Relaxed structures from a DFT study of these cases:
- an O vacancy near the interface of amorphous SiO2 on amorphous InGaZnO4
- an O vacancy with added 2 F near the interface of amorphous SiO2 on amorphous InGaZnO4

They can include metastable forms and reference structures, such as a clean host or a free molecule. Learned potentials proposed many of the starting structures, and made any amorphous part.

A periodic cell (F2Ga20In20O149Si35Zn20, charge +2), relaxed in r2SCAN:
246
Lattice="11 0 0 0 11 0 0 0 26.3236" pbc="T T T"
Si 9.333 10.065 0.108
O 7.64 9.955 0.167
O 4.705 10.251 0.249
O 6.747 1.883 0.383
O 9.769 0.53 0.509
O 1.576 7.447 0.539
Zn 8.853 2.139 0.638
O 4.673 3.747 0.601
Zn 0.499 5.752 0.598
Ga 6.312 0.154 0.715
O 2.184 2.51 0.76
O 2.025 10.396 0.814
In 5.457 5.788 0.921
O 9.588 5.952 1.036
O 6.727 7.438 1.184
O 10.023 9.015 1.173
Ga 0.937 8.742 1.885
Zn 3.047 3.89 1.992
In 8.723 7.524 1.962
In 1.882 1.008 2.187
O 9.11 3.159 2.245
O 1.115 4.748 2.25
Zn 4.616 9.447 2.52
O 6.136 10.846 2.496
O 4.379 5.434 2.695
O 2.696 8.48 2.819
Ga 10.734 3.641 2.929
O 6.117 2.896 3.14
O 10.956 7.503 3.121
O 0.769 10.291 3.156
O 3.535 10.975 3.257
O 0.565 2.077 3.437
O 3.272 2.599 3.497
Zn 7.962 2.469 3.592
Zn 3.714 7.041 3.679
O 8.223 8.521 3.748
Ga 5.632 4.543 3.783
In 5.081 1.26 3.921
Zn 0.831 5.944 3.945
Zn 7.439 10.268 3.854
O 7.096 5.646 4.045
O 5.17 8.314 4.1
Ga 2.311 9.861 4.132
O 8.665 0.742 4.25
O 10.355 4.567 4.545
In 10.749 0.578 4.681
Zn 6.822 7.445 4.803
O 2.514 6.169 4.944
In 10.008 8.182 4.878
Ga 2.661 2.25 5.199
O 6.174 10.937 5.216
O 1.898 0.59 5.422
O 7.413 2.966 5.479
O 4.869 4.557 5.46
In 8.316 4.937 5.638
O 2.838 9.031 5.673
O 10.925 9.777 5.775
Zn 5.037 9.414 5.851
O 4.38 1.918 5.982
O 0.324 6.97 6.111
O 8.702 6.982 6.071
Zn 10.95 3.661 6.238
O 10.227 1.835 6.333
O 1.975 3.589 6.342
Ga 3.273 4.997 6.26
In 8.004 1.107 6.383
Ga 2.028 7.548 6.459
Ga 5.679 3.344 6.691
O 6.215 8.019 6.718
O 8.368 10.166 6.973
In 2.12 10.489 7.236
O 6.882 4.591 7.423
O 9.635 4.693 7.369
O 3.272 6.461 7.414
Ga 10.12 6.624 7.524
Zn 10.184 9.779 7.593
O 4.321 10.138 7.594
Ga 4.593 0.946 7.739
O 6.274 1.675 7.676
Ga 7.652 8.629 7.8
O 4.154 3.942 7.948
Zn 5.18 6.939 7.929
O 1.687 8.6 8.122
O 2.842 1.294 8.3
Zn 10.545 1.658 8.315
O 9.418 8.159 8.395
O 0.442 10.966 8.444
O 8.627 1.993 8.51
Ga 2.52 3.101 8.48
Ga 8.105 3.818 8.573
O 0.471 6.117 8.782
F 7.229 6.841 8.85
O 0.681 3.208 8.873
In 2.282 7.047 9.434
O 6.964 9.491 9.363
Ga 6.905 1.33 9.515
O 4.439 7.646 9.563
Ga 10.805 4.657 9.652
O 5.088 0.711 9.794
In 4.842 9.621 9.811
O 6.76 3.191 9.923
Zn 5.002 4.151 9.897
O 8.936 4.842 9.929
Zn 0.961 9.721 9.992
O 3.269 3.135 10.294
Ga 7.788 6.173 10.552
O 3.282 5.72 10.684
O 2.855 10.139 10.725
O 10.313 10.44 10.734
In 8.446 9.546 10.825
In 3.124 1.167 10.884
O 6.069 5.647 10.855
O 7.745 0.715 11.081
O 1.319 8.097 11.102
O 0.491 5.007 11.343
O 9.75 2.638 11.425
Ga 4.679 6.69 11.445
Zn 2.337 4.282 11.541
O 8.784 7.388 11.467
Ga 10.533 0.985 11.746
In 7.729 2.822 11.83
O 1.251 1.65 11.892
O 4.723 8.494 12.059
O 5.717 2.625 12.446
In 0.162 6.91 12.365
Zn 10.61 3.887 12.664
In 2.656 8.998 12.733
O 7.499 9.445 12.726
F 7.561 4.683 12.855
O 3.579 1.12 12.972
O 4.437 5.713 13.181
O 9.842 0.083 13.272
Zn 7.851 0.271 13.331
O 2.094 6.921 13.442
Si 5.059 1.536 13.518
O 2.301 4.2 13.483
Zn 8.398 7.827 13.451
O 10.264 8.428 13.531
Ga 5.705 9.209 13.543
O 5.902 0.144 13.59
O 10.151 5.55 13.637
O 1.255 10.198 13.709
In 1.86 2.002 13.942
O 8.159 2.103 13.942
In 5.747 4.217 14.036
Si 2.971 5.642 13.962
O 10.801 2.651 14.118
Si 10.707 9.906 14.052
O 6.604 7.745 14.36
O 4.026 9.261 14.502
O 4.945 2.465 14.814
Si 9.395 2.526 14.943
Si 9.695 5.457 15.199
O 8.6 6.661 15.415
O 9.02 4.015 15.475
O 3.3 5.65 15.538
O 6.312 5.323 15.575
Si 6.953 6.761 15.636
O 10.209 10.013 15.593
O 2.112 2.08 15.912
O 10.974 5.643 16.149
Si 3.994 9.728 16.086
O 9.627 1.521 16.171
O 5.332 10.608 16.275
O 2.679 10.575 16.46
O 7.827 10.722 16.58
Si 9.422 10.979 16.632
O 6.556 7.469 17.021
Si 2.438 1.063 17.105
O 4.377 3.779 17.063
Si 3.514 5.125 17.067
O 4.119 8.486 17.094
Si 6.441 0.196 17.285
O 6.273 1.806 17.375
O 2.026 4.908 17.678
Si 0.507 5.469 17.665
Si 4.937 2.555 17.938
Si 5.172 7.54 17.882
O 3.752 1.452 17.979
O 4.378 6.145 17.985
O 1.213 1.058 18.144
O 9.972 10.726 18.118
O 0.491 6.955 18.311
O 10.526 4.486 18.498
O 6.321 10.597 18.785
Si 10.913 0.702 19.01
O 10.019 2.016 19.319
O 5.662 8.11 19.321
O 5.326 3.103 19.414
O 2.53 8.047 19.651
Si 10.314 3.527 19.787
Si 1.07 7.344 19.759
Si 5.762 9.623 19.941
O 3.113 4.063 20.438
O 4.23 9.944 20.373
O 0.368 10.995 20.375
O 0.082 8.378 20.513
O 1.232 5.995 20.625
O 0.653 3.463 20.684
Si 4.692 3.865 20.673
O 9.105 4.08 20.735
O 5.294 5.359 20.879
Si 3.261 8.772 20.913
Si 1.743 4.552 21.115
Si 0.563 9.709 21.317
O 6.62 9.753 21.3
O 4.036 7.627 21.775
O 2.102 9.488 21.782
O 4.944 3.008 22.02
Si 5.022 6.388 22.096
Si 8.816 3.924 22.316
O 6.478 6.955 22.478
O 7.527 2.998 22.574
O 1.92 4.667 22.716
O 10.722 9.917 22.658
Si 6.653 10.343 22.828
O 5.998 0.821 22.902
O 8.905 8.025 22.869
Si 6.074 2.418 23.004
O 10.155 3.376 23.041
O 8.546 5.374 23.067
Si 7.87 6.857 23.244
O 8.228 10.567 23.169
O 4.386 5.525 23.344
Si 9.392 9.487 23.414
Si 2.938 5.018 23.905
O 5.968 9.376 23.914
O 5.742 2.889 24.526
Si 10.598 3.392 24.602
O 2.993 3.662 24.813
O 2.394 6.301 24.756
O 0.766 2.306 24.855
O 7.619 6.911 24.862
O 9.731 9.447 24.992
O 2.861 9.05 25.112
O 3.029 0.889 25.196
O 10.935 4.891 25.191
O 9.173 3.136 25.38
Si 2.277 2.342 25.459
In 8.744 5.247 25.638
Si 2.782 7.534 25.731
In 6.237 8.407 25.662
Si 3.138 10.431 25.948
Si 5.96 3.203 26.09
O 4.34 7.263 26.226
O 6.91 4.529 26.311

A periodic cell (F2Ga20In20O149Si35Zn20), relaxed in r2SCAN:
246
Lattice="11 0 0 0 11 0 0 0 26.3236" pbc="T T T"
O 6.878 4.553 0.005
O 4.766 10.31 0.048
Si 9.321 10.082 0.109
O 7.628 9.972 0.175
O 9.765 0.558 0.428
O 6.728 1.9 0.414
O 1.549 7.492 0.526
Zn 8.852 2.158 0.63
O 4.641 3.76 0.578
Zn 0.452 5.792 0.601
Ga 6.291 0.164 0.734
O 2.17 2.523 0.738
O 2.125 10.45 0.827
In 5.4 5.809 0.927
O 9.546 6.042 0.992
O 6.635 7.484 1.163
O 10.002 9.049 1.189
In 8.63 7.577 1.91
Ga 0.932 8.724 1.92
Zn 3.006 3.893 1.998
In 1.929 1.02 2.214
O 9.059 3.249 2.196
O 1.075 4.75 2.208
O 6.076 10.777 2.495
O 4.324 5.415 2.689
Zn 4.65 9.373 2.722
O 2.742 8.461 2.838
Ga 10.701 3.629 2.882
O 10.983 7.483 3.098
O 6.013 2.844 3.152
O 0.761 10.248 3.157
O 0.465 2.026 3.321
O 3.543 10.936 3.346
O 3.156 2.544 3.46
Zn 7.882 2.516 3.506
O 8.171 8.535 3.688
Ga 5.585 4.514 3.783
Zn 3.686 6.997 3.765
Zn 7.447 10.291 3.849
O 7.046 5.625 3.947
Zn 0.82 5.918 3.933
In 5.074 1.207 4.023
O 8.588 0.827 4.218
Ga 2.28 9.843 4.161
O 5.158 8.221 4.281
O 10.377 4.544 4.518
In 10.672 0.617 4.653
In 9.979 8.18 4.801
Zn 6.861 7.4 4.893
O 2.45 6.129 4.951
Ga 2.593 2.21 5.195
O 6.218 10.883 5.283
O 1.774 0.564 5.417
O 4.801 4.563 5.449
O 7.335 3.108 5.531
In 8.397 4.933 5.46
O 2.658 9.013 5.718
O 10.465 9.877 5.78
O 4.292 1.879 5.937
O 8.633 6.955 5.881
Zn 5.075 9.322 5.981
O 0.238 7.028 6.108
In 7.972 1.205 6.342
O 10.148 1.877 6.296
O 1.916 3.562 6.307
Zn 10.913 3.674 6.315
Ga 3.207 4.988 6.295
Ga 1.938 7.529 6.55
Ga 5.679 3.474 6.718
O 6.252 7.934 6.944
O 9.531 4.774 7.316
In 2.055 10.494 7.277
O 3.093 6.399 7.458
Ga 10.049 6.639 7.509
O 6.195 1.814 7.592
O 6.697 4.854 7.583
O 4.276 10.144 7.569
O 8.117 10.55 7.626
Ga 4.563 0.957 7.702
Zn 10.026 9.872 7.676
O 4.078 3.919 7.914
Ga 7.533 8.813 7.934
O 1.626 8.619 8.196
O 2.8 1.282 8.265
Zn 10.443 1.692 8.317
Zn 5.651 6.581 8.311
O 9.252 8.138 8.285
O 0.361 0.007 8.445
O 8.565 2.209 8.445
Ga 2.458 3.073 8.464
Ga 7.994 3.995 8.639
O 0.619 3.266 8.781
O 0.414 6.184 8.783
Ga 6.945 1.371 9.342
In 2.35 6.975 9.439
O 4.411 7.632 9.504
Ga 10.797 4.705 9.648
O 5.117 0.679 9.671
O 6.876 8.954 9.665
Zn 4.941 4.133 9.848
In 4.805 9.598 9.791
O 8.952 4.936 9.933
O 6.699 3.188 9.95
Zn 0.958 9.632 9.968
O 6.209 5.864 10.215
O 3.209 3.078 10.265
O 3.498 5.615 10.646
O 2.852 10.125 10.701
O 7.711 0.599 10.838
O 10.342 10.31 10.819
In 3.111 1.131 10.878
In 8.425 9.526 10.93
Ga 7.871 6.011 11.085
O 1.415 8.014 11.113
O 0.558 4.969 11.317
O 9.75 2.514 11.419
Ga 4.894 6.723 11.354
Zn 2.409 4.296 11.548
O 9.072 7.343 11.544
Ga 10.56 0.88 11.774
In 7.729 2.515 11.8
O 1.254 1.592 11.915
O 4.71 8.514 12.058
In 0.132 6.905 12.324
F 6.692 6.838 12.428
O 5.759 2.615 12.492
F 7.714 4.595 12.45
Zn 10.628 3.816 12.589
In 2.675 8.929 12.733
O 7.57 9.437 12.841
O 3.609 1.128 12.956
O 4.467 5.65 13.128
O 9.903 0.053 13.367
Si 5.077 1.506 13.546
O 2.357 4.142 13.489
O 2.112 6.862 13.45
Ga 5.743 9.172 13.54
O 5.926 0.128 13.604
O 10.172 5.491 13.599
Zn 8.471 7.862 13.55
Zn 7.905 0.153 13.748
O 10.388 8.394 13.671
O 1.347 10.198 13.751
In 1.868 1.941 13.948
Si 3.013 5.6 13.933
O 8.19 2.082 13.987
In 5.725 4.172 14.025
O 10.838 2.673 14.132
Si 10.808 9.891 14.117
O 4.034 9.242 14.504
O 4.96 2.428 14.848
O 6.633 8.051 14.754
Si 9.439 2.545 14.947
Si 9.73 5.448 15.153
O 6.378 5.37 15.431
O 8.645 6.671 15.36
O 9.038 4.028 15.488
O 3.362 5.61 15.521
Si 7.007 6.795 15.691
O 10.327 10.043 15.677
O 2.085 1.906 15.924
O 0.002 5.654 16.115
Si 4.064 9.668 16.082
O 9.682 1.562 16.203
O 5.335 10.652 16.25
O 7.862 10.776 16.451
Si 9.469 0.018 16.635
O 2.737 10.427 16.594
O 4.356 8.419 17.05
Si 2.45 0.947 17.137
O 4.4 3.755 17.076
Si 3.531 5.099 17.054
Si 6.478 0.189 17.232
O 6.715 7.176 17.234
O 6.297 1.788 17.415
O 2.031 4.88 17.646
Si 0.53 5.487 17.624
Si 4.936 2.519 17.947
Si 5.275 7.433 17.934
O 3.755 1.42 17.999
O 4.353 6.11 18.024
O 1.239 0.927 18.212
O 9.891 10.766 18.164
O 0.556 6.982 18.255
O 10.523 4.554 18.49
O 6.426 10.499 18.7
Si 10.889 0.708 19.037
O 10.048 2.07 19.284
O 5.323 3.073 19.429
O 5.695 8.059 19.379
O 2.58 8.117 19.579
Si 1.138 7.381 19.696
Si 10.304 3.58 19.764
Si 5.837 9.602 19.903
O 4.312 9.974 20.331
O 3.098 3.994 20.448
O 0.236 0.027 20.451
O 0.139 8.392 20.468
O 1.337 6.035 20.558
O 0.626 3.53 20.68
Si 4.681 3.84 20.679
O 9.084 4.109 20.713
O 5.241 5.354 20.862
Si 3.304 8.827 20.853
Si 1.754 4.58 21.094
O 6.704 9.792 21.247
Si 0.575 9.715 21.313
O 4.021 7.658 21.738
O 2.146 9.574 21.696
O 4.948 3.008 22.038
Si 4.992 6.407 22.066
Si 8.806 3.956 22.299
O 6.461 6.953 22.42
O 7.528 3.015 22.553
O 1.898 4.726 22.692
O 10.798 9.801 22.706
Si 6.73 10.358 22.784
O 6.049 0.824 22.892
O 8.877 8.027 22.859
Si 6.09 2.423 23.013
O 10.148 3.42 23.021
O 8.515 5.398 23.048
O 8.31 10.594 23.111
Si 7.825 6.874 23.237
O 4.355 5.567 23.327
Si 9.415 9.464 23.419
O 6.066 9.346 23.832
Si 2.904 5.07 23.896
O 5.761 2.887 24.534
Si 10.566 3.435 24.594
O 2.349 6.361 24.722
O 0.739 2.351 24.835
O 2.959 3.711 24.793
O 7.549 6.919 24.845
O 9.699 9.415 25.001
O 2.997 0.936 25.134
O 2.831 9.097 25.085
O 10.905 4.928 25.184
O 9.134 3.166 25.347
Si 2.249 2.38 25.443
In 8.702 5.266 25.639
In 6.173 8.464 25.649
Si 2.746 7.584 25.712
Si 3.161 10.487 25.902
Si 5.946 3.215 26.106
O 4.3 7.284 26.188

A periodic cell (F2Ga20In20O149Si35Zn20), relaxed in r2SCAN:
246
Lattice="11 0 0 0 11 0 0 0 26.3236" pbc="T T T"
Si 9.317 10.08 0.12
O 4.754 10.299 0.074
O 7.627 9.968 0.211
O 9.771 0.553 0.438
O 6.734 1.895 0.386
O 1.552 7.494 0.525
Zn 8.848 2.151 0.616
O 4.65 3.738 0.553
Zn 0.456 5.799 0.601
Ga 6.285 0.168 0.733
O 2.164 2.518 0.735
O 2.102 10.444 0.81
In 5.406 5.787 0.903
O 9.547 6.026 1.004
O 6.64 7.459 1.16
O 10.007 9.041 1.187
In 8.629 7.574 1.904
Ga 0.929 8.732 1.907
Zn 3.004 3.893 1.985
In 1.905 1.015 2.2
O 9.06 3.244 2.186
O 1.079 4.747 2.2
O 6.062 10.81 2.497
O 4.317 5.413 2.666
Zn 4.627 9.399 2.689
O 2.73 8.474 2.824
Ga 10.707 3.624 2.862
O 10.983 7.477 3.08
O 0.746 10.258 3.141
O 6.021 2.864 3.154
O 0.466 2.028 3.333
O 3.52 10.953 3.323
Zn 7.877 2.508 3.49
O 3.152 2.558 3.453
Zn 3.687 7.011 3.733
O 8.178 8.574 3.666
Ga 5.585 4.535 3.77
O 7.044 5.657 3.887
Zn 0.817 5.918 3.929
Zn 7.426 10.317 3.854
In 5.042 1.237 4.004
O 8.58 0.847 4.235
O 5.159 8.241 4.235
Ga 2.261 9.86 4.151
O 10.39 4.529 4.503
In 10.661 0.624 4.668
In 9.985 8.191 4.772
O 2.456 6.14 4.936
Zn 6.861 7.435 4.854
Ga 2.563 2.221 5.18
In 8.436 4.96 5.349
O 6.188 10.931 5.269
O 1.766 0.569 5.415
O 4.809 4.606 5.44
O 7.327 3.18 5.561
O 2.684 9.019 5.686
O 8.624 6.971 5.829
O 10.567 9.851 5.753
O 4.265 1.911 5.921
Zn 5.058 9.359 5.932
O 0.243 6.989 6.06
O 10.124 1.864 6.326
O 1.882 3.585 6.28
Zn 10.88 3.657 6.346
Ga 3.194 4.985 6.277
In 7.943 1.244 6.358
Ga 1.95 7.527 6.493
Ga 5.673 3.533 6.724
O 6.237 7.982 6.892
O 9.46 4.787 7.273
In 2.044 10.481 7.278
O 3.225 6.462 7.4
Ga 10.059 6.623 7.474
O 4.26 10.159 7.534
O 8.155 10.502 7.498
O 6.17 1.882 7.582
Zn 10.031 9.834 7.618
Ga 4.547 0.977 7.655
O 6.557 4.935 7.701
O 4.017 3.951 7.894
Ga 7.534 8.799 7.924
Zn 5.339 6.633 8.052
O 1.575 8.579 8.108
O 2.775 1.295 8.239
O 9.253 8.103 8.261
Zn 10.38 1.662 8.367
O 0.329 10.985 8.436
O 8.512 2.258 8.458
Ga 2.428 3.083 8.451
Ga 7.97 4.066 8.606
O 0.469 6.119 8.692
O 0.584 3.247 8.766
Ga 6.861 1.495 9.38
In 2.323 7.03 9.417
O 4.416 7.628 9.492
O 5.099 0.709 9.585
O 6.906 9.061 9.649
Ga 10.824 4.705 9.651
In 4.824 9.613 9.753
Zn 4.916 4.207 9.86
O 8.98 4.988 9.877
O 6.672 3.299 9.996
Zn 0.869 9.654 9.961
O 3.178 3.08 10.252
O 2.787 10.083 10.453
O 3.469 5.608 10.596
O 6.257 5.969 10.617
O 7.65 0.718 10.846
In 3.084 1.095 10.757
O 10.34 10.436 10.879
In 8.394 9.711 10.959
Ga 7.992 5.997 11.096
O 1.378 8.05 11.076
O 0.554 5.033 11.309
O 9.832 2.553 11.419
Ga 4.782 6.716 11.4
Zn 2.384 4.282 11.543
O 8.997 7.389 11.665
Ga 10.658 0.957 11.924
In 7.762 2.596 11.86
O 4.788 8.502 12.049
O 1.414 1.586 12.086
O 4.038 0.315 12.418
In 0.224 6.963 12.408
F 7.864 4.689 12.476
O 5.781 2.489 12.593
Zn 10.627 3.892 12.614
In 2.795 9.163 12.657
O 7.604 9.557 12.874
O 4.511 5.63 13.121
Si 4.993 1.237 13.351
O 2.22 7.012 13.415
O 9.982 0.068 13.458
O 2.275 4.308 13.475
O 10.227 5.553 13.636
Zn 8.54 7.962 13.57
Ga 5.774 9.219 13.565
O 10.434 8.418 13.742
O 1.421 10.191 13.805
O 5.99 0.104 13.947
Zn 7.934 0.232 13.931
O 8.414 2.101 13.854
Si 3.045 5.707 13.895
In 1.921 2.132 14.134
O 10.918 2.773 14.165
Si 10.888 9.909 14.19
O 3.998 2.163 14.268
In 5.429 3.894 14.294
O 6.664 7.748 14.352
O 4.1 9.209 14.559
Si 9.507 2.583 14.953
Si 9.756 5.473 15.184
F 6.365 2.418 15.26
O 6.34 5.273 15.402
O 8.636 6.645 15.42
O 9.089 4.045 15.515
O 3.401 5.605 15.486
Si 6.974 6.693 15.557
O 10.407 10.048 15.753
O 1.8 1.927 16.139
O 0.047 5.685 16.125
Si 4.033 9.638 16.136
O 9.7 1.568 16.191
O 5.351 10.515 16.44
O 7.892 10.782 16.422
O 2.731 10.483 16.56
Si 9.5 0.034 16.653
O 4.412 3.653 16.891
Si 3.578 5.045 17.001
O 6.593 7.34 16.99
O 4.149 8.354 17.109
Si 2.377 0.935 17.232
Si 6.537 0.116 17.311
O 6.287 1.675 17.634
O 2.087 4.862 17.625
Si 0.587 5.486 17.623
Si 4.926 2.498 17.938
Si 5.23 7.418 17.863
O 3.706 1.452 18.03
O 4.46 5.998 17.969
O 9.851 10.788 18.2
O 0.624 6.974 18.266
O 1.281 0.745 18.414
O 10.575 4.563 18.492
O 6.634 10.374 18.751
Si 10.848 0.684 19.116
O 10.062 2.09 19.266
O 5.263 3.23 19.344
O 5.723 7.979 19.315
O 2.628 8.066 19.613
Si 1.167 7.377 19.717
Si 10.323 3.591 19.759
Si 5.917 9.501 19.893
O 4.39 9.938 20.265
O 3.086 4.039 20.494
O 0.178 8.422 20.454
O 0.059 0.043 20.579
O 1.296 6.043 20.61
O 0.63 3.519 20.695
Si 4.673 3.904 20.664
O 9.102 4.13 20.705
Si 3.341 8.856 20.84
O 5.227 5.414 20.873
Si 1.728 4.588 21.133
Si 0.582 9.727 21.339
O 6.725 9.656 21.278
O 2.181 9.674 21.618
O 4.038 7.72 21.79
O 4.996 3.012 21.974
Si 4.981 6.44 22.096
Si 8.824 3.96 22.29
O 7.558 3.004 22.54
O 6.451 6.956 22.48
O 1.858 4.718 22.732
O 6.095 0.805 22.797
O 10.882 9.7 22.778
Si 6.778 10.334 22.766
O 8.893 8.008 22.858
Si 6.115 2.403 22.961
O 10.164 3.427 23.015
O 8.514 5.389 23.052
O 8.369 10.579 23.054
O 4.33 5.567 23.327
Si 7.838 6.867 23.255
Si 9.446 9.437 23.422
Si 2.888 5.065 23.91
O 6.119 9.39 23.878
O 5.757 2.837 24.489
Si 10.577 3.429 24.587
O 2.341 6.354 24.739
O 0.746 2.341 24.826
O 2.967 3.702 24.798
O 7.585 6.923 24.865
O 9.669 9.408 25.012
O 3.006 0.929 25.135
O 2.838 9.091 25.08
O 10.912 4.918 25.191
O 9.144 3.155 25.336
Si 2.253 2.371 25.44
In 8.716 5.254 25.642
Si 2.751 7.582 25.715
In 6.193 8.455 25.661
Si 3.157 10.479 25.903
Si 5.944 3.197 26.057
O 4.307 7.278 26.183
O 6.868 4.543 26.261

A periodic cell (F2Ga20In20O149Si35Zn20, charge +2), relaxed in r2SCAN:
246
Lattice="11 0 0 0 11 0 0 0 26.3236" pbc="T T T"
Si 9.316 10.105 0.121
O 7.623 9.979 0.187
O 4.704 10.273 0.205
O 6.702 1.91 0.351
O 9.737 0.571 0.528
O 1.574 7.471 0.527
Zn 8.812 2.175 0.628
O 4.646 3.777 0.573
Zn 0.478 5.793 0.576
Ga 6.284 0.18 0.718
O 2.171 2.496 0.745
O 2.033 10.398 0.824
In 5.436 5.805 0.941
O 9.569 6.011 1.023
O 6.66 7.487 1.191
O 10.019 9.049 1.168
In 8.662 7.582 1.903
Ga 0.957 8.768 1.862
Zn 3.048 3.881 1.961
In 1.906 1.015 2.205
O 9.074 3.246 2.211
O 1.118 4.748 2.188
O 6.11 10.856 2.501
Zn 4.644 9.425 2.586
O 4.346 5.431 2.704
O 2.757 8.481 2.811
Ga 10.734 3.643 2.85
O 0.023 7.511 3.081
O 6.06 2.898 3.182
O 0.765 10.269 3.17
O 3.545 10.958 3.299
O 0.494 2.056 3.356
Zn 7.907 2.529 3.532
O 3.202 2.561 3.451
Zn 3.724 7.035 3.728
O 8.224 8.588 3.683
Ga 5.602 4.557 3.809
Zn 7.455 10.326 3.838
O 7.065 5.683 3.921
Zn 0.897 5.944 3.854
In 5.064 1.252 3.974
Ga 2.305 9.848 4.128
O 5.193 8.291 4.193
O 8.606 0.852 4.267
O 10.418 4.588 4.474
In 10.708 0.624 4.666
Zn 6.887 7.461 4.831
In 10.04 8.201 4.785
O 2.478 6.195 4.959
Ga 2.619 2.249 5.183
O 6.219 10.939 5.264
O 1.817 0.599 5.42
In 8.472 4.996 5.356
O 4.84 4.644 5.491
O 7.383 3.199 5.584
O 2.73 9.047 5.694
O 10.602 9.87 5.783
O 4.335 1.94 5.929
O 8.657 7.009 5.871
Zn 5.063 9.366 5.888
O 0.274 7.047 6.138
O 1.911 3.615 6.233
Zn 10.942 3.7 6.243
O 10.175 1.898 6.317
Ga 3.202 4.994 6.298
In 7.973 1.248 6.359
Ga 1.999 7.552 6.494
Ga 5.697 3.54 6.753
O 6.244 7.963 6.838
O 9.535 4.785 7.257
In 2.115 10.532 7.255
O 3.236 6.473 7.423
Ga 10.092 6.634 7.523
O 4.332 10.167 7.513
O 8.189 10.509 7.507
O 6.245 1.9 7.612
Zn 10.073 9.855 7.642
Ga 4.631 0.988 7.651
O 6.621 4.923 7.727
Ga 7.566 8.783 7.834
O 4.045 3.976 7.961
Zn 5.388 6.604 8.044
O 1.675 8.65 8.175
O 2.882 1.299 8.274
Zn 10.487 1.716 8.293
O 9.281 8.127 8.307
O 0.395 0.023 8.428
O 8.597 2.222 8.481
Ga 2.539 3.059 8.611
Ga 8.054 4.034 8.57
O 0.69 3.237 8.839
O 0.492 6.158 8.781
Ga 6.985 1.456 9.414
In 2.365 7.018 9.422
O 4.448 7.607 9.489
O 5.225 0.655 9.571
O 6.909 8.994 9.556
Ga 10.903 4.688 9.677
In 4.857 9.589 9.711
O 9.053 4.994 9.813
Zn 1.002 9.711 9.929
O 6.739 3.265 10.014
Zn 5.006 4.255 10.015
O 3.289 3.09 10.406
O 6.269 5.995 10.62
O 2.889 10.181 10.595
O 3.474 5.654 10.689
O 10.333 10.339 10.732
In 8.458 9.468 10.82
O 7.787 0.652 10.93
In 3.425 1.131 10.966
Ga 8.017 5.939 11.021
O 1.405 8.096 11.093
O 9.588 2.514 11.448
O 0.595 4.924 11.389
Ga 4.801 6.826 11.397
O 9.035 7.331 11.599
Ga 10.487 0.923 11.701
Zn 2.481 4.319 11.709
O 1.268 1.481 11.884
In 7.416 2.69 11.985
O 4.756 8.682 11.968
O 5.505 1.586 12.1
F 8.214 4.687 12.412
In 0.195 6.925 12.355
F 5.756 4.045 12.503
Zn 10.482 3.82 12.591
In 2.713 9.174 12.697
O 7.528 9.362 12.692
O 3.479 0.427 13.086
O 4.538 6.373 13.25
O 9.823 0 13.287
Zn 7.849 0.122 13.473
Si 4.959 1.029 13.519
O 2.019 7.172 13.532
Zn 8.474 7.842 13.536
O 2.84 4.493 13.602
Ga 5.684 9 13.585
O 10.359 5.479 13.666
O 10.328 8.36 13.662
In 1.632 1.354 13.944
O 1.208 10.203 13.859
O 8.065 2.023 13.954
O 10.746 2.532 14.019
Si 3.12 6.09 13.988
O 5.973 10.833 13.957
Si 10.651 9.855 14.138
In 4.952 4.112 14.436
O 6.706 7.696 14.404
O 4.78 2.128 14.642
O 4.013 9.086 14.605
Si 9.359 2.464 14.889
Si 9.781 5.39 15.176
O 6.403 5.134 15.33
O 9.082 3.96 15.428
O 8.636 6.543 15.385
O 3.444 5.951 15.603
Si 6.981 6.574 15.574
O 10.116 9.971 15.661
O 2.007 1.913 15.806
O 9.598 1.485 16.141
O 0.007 5.627 16.174
Si 3.966 9.61 16.164
O 5.233 10.565 16.42
O 2.644 10.462 16.543
O 7.752 10.749 16.598
Si 9.347 10.977 16.674
O 4.339 3.831 16.808
O 6.567 7.219 16.991
Si 2.361 0.994 17.07
Si 3.525 5.237 17.075
O 4.157 8.382 17.182
Si 6.376 0.225 17.318
O 6.181 1.841 17.306
O 2.056 4.95 17.66
Si 0.515 5.477 17.684
Si 4.847 2.619 17.817
O 3.644 1.554 17.898
Si 5.258 7.457 17.921
O 1.151 1.014 18.127
O 4.443 6.066 18.112
O 9.881 10.739 18.165
O 0.473 6.958 18.331
O 10.562 4.47 18.509
O 6.329 10.694 18.846
Si 10.865 0.704 19.027
O 9.989 2.03 19.332
O 5.202 3.265 19.252
O 5.816 8.123 19.29
O 2.512 7.994 19.675
Si 10.316 3.531 19.804
Si 1.03 7.343 19.789
Si 5.795 9.631 19.938
O 4.238 9.889 20.31
O 0.334 0.02 20.397
O 3.09 4.167 20.462
O 0.064 8.409 20.519
Si 4.671 3.931 20.616
O 0.658 3.44 20.695
O 9.114 4.123 20.734
O 1.128 5.994 20.664
O 5.324 5.394 20.873
Si 3.256 8.758 20.903
Si 1.699 4.57 21.145
Si 0.559 9.732 21.329
O 6.617 9.765 21.312
O 4.033 7.631 21.782
O 2.111 9.515 21.755
O 4.973 2.998 21.9
Si 5.017 6.393 22.109
Si 8.811 3.969 22.315
O 6.456 6.972 22.524
O 7.52 3.043 22.554
O 1.867 4.672 22.742
O 10.744 9.921 22.686
Si 6.664 10.38 22.828
O 6.001 0.854 22.884
O 8.886 8.067 22.876
Si 6.065 2.454 22.96
O 10.145 3.408 23.034
O 8.541 5.416 23.069
O 8.243 10.617 23.146
O 4.355 5.5 23.318
Si 7.862 6.895 23.268
Si 9.389 9.524 23.421
Si 2.91 5.017 23.911
O 5.986 9.417 23.916
O 5.708 2.937 24.475
Si 10.574 3.412 24.599
O 2.381 6.31 24.749
O 0.732 2.314 24.849
O 2.968 3.655 24.804
O 7.622 6.952 24.885
O 9.71 9.497 24.999
O 2.849 9.061 25.098
O 2.992 0.886 25.171
O 10.915 4.905 25.194
Si 2.244 2.337 25.448
O 9.139 3.157 25.358
In 8.726 5.263 25.645
Si 2.775 7.546 25.718
In 6.2 8.442 25.664
Si 3.13 10.44 25.937
Si 5.925 3.234 26.049
O 4.331 7.266 26.2
O 6.877 4.558 26.285
